Relaxed surfaces of HfPt3 (Pm-3m)

Miller indices refer to the conventional cell with roughly a = 4.0 Å. A slab's termination, or an adsorbate's site, needn't be the most stable one. Unless it was free, the lattice is the bulk crystal's, which may come from another functional.

A (111) slab (7 Hf and 21 Pt atoms), relaxed in r2SCAN:
28
Lattice="5.6664 0 0 2.8332 4.9072 0 0 0 28.8798" pbc="T T F"
Pt 4.275 2.468 7.505
Pt 7.057 2.468 7.505
Pt 5.666 4.878 7.505
Hf 0 0 7.583
Hf 5.666 3.271 9.679
Pt 1.416 0.818 9.837
Pt 4.25 0.818 9.837
Pt 2.833 3.272 9.837
Hf 2.833 1.636 12.132
Pt 5.666 1.638 12.137
Pt 4.252 4.088 12.137
Pt 7.081 4.088 12.137
Hf 0 0 14.44
Pt 2.833 0 14.44
Pt 1.417 2.454 14.44
Pt 4.25 2.454 14.44
Pt 1.418 0.819 16.743
Pt 4.248 0.819 16.743
Pt 2.833 3.269 16.743
Hf 5.666 3.271 16.748
Pt 5.666 1.636 19.043
Pt 4.25 4.089 19.043
Pt 7.083 4.089 19.043
Hf 2.833 1.636 19.201
Hf 0 0 21.297
Pt 2.833 0.029 21.375
Pt 1.442 2.439 21.375
Pt 4.224 2.439 21.375

A (221) slab (16 Hf and 48 Pt atoms), relaxed in r2SCAN:
64
Lattice="5.6664 0 0 0 16.9992 0 0 0 25.6847" pbc="T T F"
Pt 1.437 1.284 7.638
Pt 4.23 1.284 7.638
Pt 0 15.969 8.237
Hf 0 7.405 8.301
Pt 2.833 7.433 8.253
Hf 2.833 16.079 8.336
Pt 1.436 5.162 8.816
Pt 4.23 5.162 8.816
Pt 1.385 13.715 8.881
Pt 4.281 13.715 8.881
Hf 2.833 2.793 9.416
Pt 0 2.835 9.52
Pt 2.833 11.367 9.528
Hf 0 11.41 9.571
Pt 1.396 9.044 9.972
Pt 4.271 9.044 9.972
Pt 1.41 0.479 10.266
Pt 4.256 0.479 10.266
Hf 2.833 6.576 10.739
Pt 0 6.635 10.81
Hf 0 15.084 10.796
Pt 2.833 15.117 10.93
Pt 1.419 4.242 11.505
Pt 4.247 4.242 11.505
Pt 1.418 12.772 11.55
Pt 4.248 12.772 11.55
Pt 0 10.371 12.1
Hf 2.833 10.369 12.056
Hf 0 1.926 12.189
Pt 2.833 1.897 12.206
Pt 1.415 8.028 12.78
Pt 4.251 8.028 12.78
Pt 1.415 16.526 12.905
Pt 4.251 16.526 12.905
Hf 0 5.629 13.496
Pt 2.833 5.658 13.479
Pt 0 14.183 13.584
Hf 2.833 14.186 13.628
Pt 1.418 11.782 14.135
Pt 4.248 11.782 14.135
Pt 1.419 3.313 14.18
Pt 4.247 3.313 14.18
Pt 2.833 9.437 14.755
Pt 0 0.92 14.875
Hf 2.833 0.979 14.946
Hf 0 9.47 14.889
Pt 1.41 7.076 15.419
Pt 4.256 7.076 15.419
Pt 1.396 15.511 15.712
Pt 4.271 15.511 15.712
Hf 0 13.144 16.114
Pt 0 4.72 16.165
Pt 2.833 13.187 16.157
Hf 2.833 4.763 16.269
Pt 1.385 10.84 16.803
Pt 4.281 10.84 16.803
Pt 1.436 2.393 16.869
Pt 4.23 2.393 16.869
Hf 2.833 8.475 17.349
Pt 2.833 0.122 17.431
Hf 0 0.15 17.383
Pt 0 8.586 17.448
Pt 1.437 6.271 18.047
Pt 4.23 6.271 18.047

A (211) slab (14 Hf and 42 Pt atoms), relaxed in r2SCAN:
56
Lattice="5.6664 0 0 0 13.8798 0 0 0 26.4502" pbc="T T F"
Pt 1.438 0.155 7.654
Pt 4.229 0.155 7.654
Hf 0 2.287 8.421
Pt 2.833 2.382 8.36
Pt 2.833 9.295 8.426
Hf 0 9.27 8.466
Pt 1.379 11.564 9.128
Pt 4.287 11.564 9.128
Pt 1.384 4.665 9.167
Pt 4.283 4.665 9.167
Pt 0 6.974 9.811
Hf 2.833 6.963 9.802
Hf 2.833 0.045 9.917
Pt 0 13.849 10.004
Pt 1.413 2.323 10.815
Pt 4.253 2.323 10.815
Pt 1.408 9.229 10.788
Pt 4.259 9.229 10.788
Hf 0 4.651 11.517
Hf 0 11.562 11.546
Pt 2.833 4.64 11.602
Pt 2.833 11.551 11.608
Pt 1.424 6.94 12.376
Pt 4.243 6.94 12.376
Pt 1.413 13.861 12.431
Pt 4.253 13.861 12.431
Pt 0 2.313 13.225
Hf 2.833 2.313 13.225
Pt 0 9.253 13.225
Hf 2.833 9.253 13.225
Pt 1.413 4.645 14.019
Pt 4.253 4.645 14.019
Pt 1.424 11.567 14.074
Pt 4.243 11.567 14.074
Pt 2.833 6.955 14.842
Pt 2.833 13.866 14.848
Hf 0 6.944 14.904
Hf 0 13.855 14.934
Pt 1.413 2.303 15.635
Pt 4.253 2.303 15.635
Pt 1.408 9.277 15.663
Pt 4.259 9.277 15.663
Pt 0 4.658 16.446
Hf 2.833 4.582 16.533
Pt 0 11.533 16.639
Hf 2.833 11.543 16.648
Pt 1.379 6.942 17.323
Pt 4.287 6.942 17.323
Pt 1.384 13.842 17.283
Pt 4.283 13.842 17.283
Hf 0 2.34 18.03
Hf 0 9.236 17.984
Pt 2.833 9.211 18.024
Pt 2.833 2.244 18.09
Pt 1.438 4.471 18.796
Pt 4.229 4.471 18.796
